Relaxed surfaces of Sn2SSe (Pmc21)

Miller indices refer to the conventional cell with roughly a = 4.0 Å, b = 4.5 Å, c = 11.4 Å. A slab's termination, or an adsorbate's site, needn't be the most stable one. Unless it was free, the lattice is the bulk crystal's, which may come from another functional.

A (001) slab (2 S, 2 Se and 4 Sn atoms), relaxed in r2SCAN+rVV10 with the first 4 atoms held:
8
Lattice="4.0345 0 0 0 4.5375 0 0 0 22.9406" pbc="T T F"
Se 2.017 3.343 9.859
Sn 0 0.659 10.131
Sn 2.017 1.783 12.809
S 0 3.463 13.215
Sn 2.017 2.792 7.192
S 0 1.095 7.555
Se 2.017 1.211 15.487
Sn 0 3.874 15.775

A (010) slab (6 S, 6 Se and 12 Sn atoms), relaxed in r2SCAN+rVV10:
24
Lattice="4.0345 0 0 0 11.3387 0 0 0 28.8642" pbc="T T F"
Sn 2.017 9.147 7.494
Se 2.017 0.268 8.594
S 0 8.282 8.971
Sn 0 5.626 9.209
Sn 0 11.305 10.44
S 0 2.539 10.894
Se 2.017 5.88 11.014
Sn 2.017 8.675 11.682
Sn 2.017 2.934 12.563
Se 2.017 0.222 13.252
S 0 8.19 13.327
Sn 0 5.609 13.787
Sn 0 11.278 15.078
S 0 2.521 15.538
Se 2.017 5.892 15.612
Sn 2.017 8.604 16.301
Sn 2.017 3.006 17.182
Se 2.017 0.211 17.85
S 0 8.209 17.97
Sn 0 5.636 18.424
Sn 0 11.295 19.656
S 0 2.613 19.893
Se 2.017 5.938 20.27
Sn 2.017 3.477 21.37

A (011) slab (6 S, 6 Se and 12 Sn atoms), relaxed in r2SCAN+rVV10 with the first 10 atoms held:
24
Lattice="4.0345 0 0 0 12.2129 0 0 0 26.8701" pbc="T T F"
Sn 2.017 7.181 11.305
Sn 0 10.084 11.353
Sn 2.017 1.556 12.509
Se 2.017 4.875 12.861
Se 2.017 11.026 12.973
S 0 7.866 14.109
S 0 1.803 14.219
Sn 0 5.311 14.683
Sn 2.017 8.866 15.517
Sn 0 11.77 15.565
Sn 0 7.612 7.738
Sn 2.017 0.312 8.323
Se 2.017 3.105 8.51
Se 2.017 9.156 8.68
S 0 6.098 9.934
S 0 0.184 10.031
Sn 0 3.363 10.322
Sn 2.017 3.424 16.811
Se 2.017 6.506 17.026
Se 2.017 0.545 17.181
S 0 9.537 18.117
S 0 3.697 18.476
Sn 0 6.329 18.858
Sn 2.017 10.788 19.184

A (012) slab (6 S, 6 Se and 12 Sn atoms), relaxed in r2SCAN+rVV10 with the first 8 atoms held:
24
Lattice="4.0345 0 0 0 14.5232 0 0 0 23.5561" pbc="T T F"
Se 2.017 10.815 10.683
S 0 14.039 11.009
Sn 0 3.675 11.271
Sn 2.017 7.536 11.308
Sn 2.017 0.882 12.067
Sn 0 11.76 12.3
Se 2.017 5.046 12.548
S 0 8.269 12.874
Se 2.017 7.867 7.084
S 0 11.004 7.383
Sn 2.017 5.18 7.718
Sn 2.017 12.274 8.423
Sn 0 0.489 8.459
Sn 0 8.718 8.694
Se 2.017 2.182 9.043
S 0 5.532 9.407
Se 2.017 13.553 14.107
S 0 2.272 14.32
Sn 2.017 10.367 14.824
Sn 0 6.699 14.954
Sn 2.017 3.73 15.055
Sn 0 13.812 15.941
Se 2.017 8.006 16.212
S 0 11.23 16.291
